Relaxed structures: Pm-3m NbIr3(100) on Im-3m Fe(100)

1 cell of NbIr3(100) on 2 of Fe(100), with [001] along [01-1]; the film is strained by +3.9% and +3.9% in the plane and −2.5% along its normal. The learned potential PET-MAD placed the film on the substrate, for up to three pairs of terminations. DFT then relaxed up to 6 Å on each side of the interface, with the rest of the substrate held and the rest of the film rigid, and the same atoms of each slab alone.

The interface (18 Fe, 9 Ir and 3 Nb atoms), relaxed in r2SCAN+rVV10:
30
Lattice="2.855 2.855 0 -2.855 2.855 0 0 0 35.84" pbc="T T F"
Fe 0 0 6.667
Fe 0 2.855 6.667
Fe -1.427 1.427 8.094
Fe 1.427 1.427 8.094
Fe 0 0 9.522
Fe 0 2.855 9.522
Fe -1.427 1.427 10.949
Fe 1.427 1.427 10.949
Fe 0 0 12.377
Fe 0 2.855 12.377
Fe -1.428 1.428 13.807
Fe 1.427 1.428 13.807
Fe -0.001 2.855 15.249
Fe 2.854 2.855 15.256
Fe 1.425 1.428 16.68
Fe 1.425 4.283 16.68
Fe -0.003 2.856 18.126
Fe 2.852 2.856 18.094
Ir 1.424 1.429 19.724
Ir 1.424 4.284 19.724
Ir -0.004 2.856 21.616
Nb 2.851 2.856 21.551
Ir 1.424 1.428 23.52
Ir 1.423 4.284 23.52
Nb 2.849 2.858 25.325
Ir -0.002 2.855 25.393
Ir 1.424 1.427 27.329
Ir 1.424 4.285 27.329
Ir 0.002 2.856 29.106
Nb 2.849 2.859 29.083

The strained slab of Pm-3m NbIr3(100) alone (9 Ir and 3 Nb atoms), relaxed in r2SCAN+rVV10:
12
Lattice="2.855 2.855 0 -2.855 2.855 0 0 0 22.4" pbc="T T F"
Ir -1.429 1.429 6.615
Ir 1.426 1.429 6.615
Nb -0.001 0.002 8.24
Ir -0.001 2.857 8.338
Ir -1.429 1.43 10.29
Ir 1.426 1.429 10.29
Nb -0.003 0.003 12.055
Ir 0 2.856 12.123
Ir -1.428 1.43 14.059
Ir 1.426 1.428 14.059
Nb -0.003 0.004 15.813
Ir 0.004 2.856 15.836

The interface (18 Fe, 9 Ir and 3 Nb atoms), relaxed in r2SCAN+rVV10:
30
Lattice="2.855 2.855 0 -2.855 2.855 0 0 0 35.84" pbc="T T F"
Fe 0 0 6.693
Fe 0 2.855 6.693
Fe -1.427 1.427 8.12
Fe 1.427 1.427 8.12
Fe 0 0 9.548
Fe 0 2.855 9.548
Fe -1.427 1.427 10.975
Fe 1.427 1.427 10.975
Fe 0 0 12.402
Fe 0 2.855 12.402
Fe -1.428 1.428 13.822
Fe 1.427 1.428 13.825
Fe 0 0 15.267
Fe 0 2.855 15.266
Fe 1.426 1.428 16.727
Fe 1.426 4.283 16.696
Fe -0.002 2.856 18.097
Fe 2.853 2.856 18.097
Ir 1.424 4.284 19.719
Nb 1.424 1.429 19.924
Ir -0.003 2.856 21.663
Ir 2.851 2.856 21.663
Nb 1.424 1.429 23.633
Ir 1.424 4.284 23.565
Ir -0.003 2.857 25.421
Ir 2.85 2.857 25.423
Nb 1.425 1.431 27.44
Ir 1.424 4.28 27.369
Ir 0.001 0 29.113
Ir -0.003 2.852 29.113

The strained slab of Pm-3m NbIr3(100) alone (9 Ir and 3 Nb atoms), relaxed in r2SCAN+rVV10:
12
Lattice="2.855 2.855 0 -2.855 2.855 0 0 0 22.4" pbc="T T F"
Nb 1.421 1.432 6.617
Ir 1.422 4.285 6.637
Ir -0.006 2.859 8.374
Ir 2.849 2.858 8.374
Ir 1.421 4.286 10.329
Nb 1.421 1.431 10.352
Ir -0.005 2.858 12.145
Ir 2.848 2.859 12.146
Ir 1.422 4.282 14.092
Nb 1.423 1.433 14.163
Ir -0.002 0.002 15.836
Ir -0.006 2.854 15.836
